Relaxed point defects in NiIr2O6 (P321)

Each is one defect in a periodic cell, named by the atoms that it adds and removes. Nearby atoms may have rearranged, and its site needn't be the most stable one. Unless it was free, the lattice is the bulk crystal's, which may come from another functional.

One O vacancy (Ir18Ni9O53, net moment 12 μB), relaxed in r2SCAN:
80
Lattice="8.5134 0 -4.2779 -4.2567 7.3728 -4.2779 4.2567 7.3728 4.2779" pbc="T T T"
Ir 5.602 5.065 -6.407
Ir 1.561 7.38 -6.402
Ir 5.612 9.715 -6.399
O 1.446 5.676 -5.403
O 7.139 5.816 -5.408
O 4.158 10.647 -5.443
O 5.555 3.435 -5.338
O 4.186 5.793 -5.279
O 5.677 8.129 -5.283
O 0.162 8.222 -5.328
O 2.952 8.259 -5.327
O 7.056 10.515 -5.327
Ir 7.051 2.572 -4.266
Ir 2.774 4.816 -4.269
Ir -1.296 7.397 -4.26
Ni 4.261 7.39 -4.273
Ir 7.23 7.389 -4.267
Ir 2.779 9.961 -4.274
Ir 7.025 12.193 -4.277
Ni 8.477 0.077 -4.249
O 2.907 6.532 -3.264
O 5.677 6.647 -3.258
O 4.194 8.991 -3.264
O 7.167 13.92 -3.264
O 1.33 3.986 -3.205
O 7.035 4.243 -3.207
O 0.149 6.552 -3.204
O 8.673 6.552 -3.198
O -2.874 6.691 -3.248
O 5.58 11.363 -3.206
O 2.772 11.623 -3.198
O 5.759 1.723 -3.109
O 4.185 4.101 -3.135
O -1.366 8.965 -3.115
O 7.14 8.964 -3.13
O 1.459 9.089 -3.141
O 8.436 11.477 -3.129
Ni -0.002 4.925 -2.157
Ni 8.511 4.921 -2.169
Ni 4.248 12.303 -2.154
Ir 1.353 2.355 -2.133
Ni 4.269 2.468 -2.104
Ir 5.607 5.053 -2.132
Ir 1.564 7.383 -2.135
Ir 10.078 7.385 -2.126
Ir 5.604 9.722 -2.129
Ni 0.015 9.838 -2.11
Ni 8.511 9.848 -2.102
Ir 1.337 12.422 -2.13
O 2.784 3.154 -1.067
O -0.059 3.294 -1.105
O 5.587 3.419 -1.056
O 1.446 5.678 -1.126
O 9.955 5.672 -1.135
O 7.143 5.81 -1.127
O 0.164 8.225 -1.052
O 7.031 10.52 -1.056
O 4.18 10.675 -1.126
O 1.323 10.781 -1.057
O 2.867 13.198 -1.127
O 4.192 5.788 -1.001
O 5.681 8.13 -1.001
O 2.904 8.243 -1.001
O 8.677 8.23 -1.044
O 11.435 8.263 -0.982
O -0.07 13.137 -1.006
O 1.391 0.841 -0.913
Ir 2.773 4.81 0.006
Ni 4.259 7.386 0.011
Ir 7.227 7.385 0.012
Ir 2.77 9.956 0.01
O 2.906 6.522 1.026
O 5.673 6.654 1.032
O 4.194 8.994 1.02
O 1.324 3.958 1.059
O 4.192 4.089 1.132
O 8.663 6.544 1.078
O 2.773 11.632 1.073
O 7.146 8.954 1.154
O 1.456 9.097 1.156
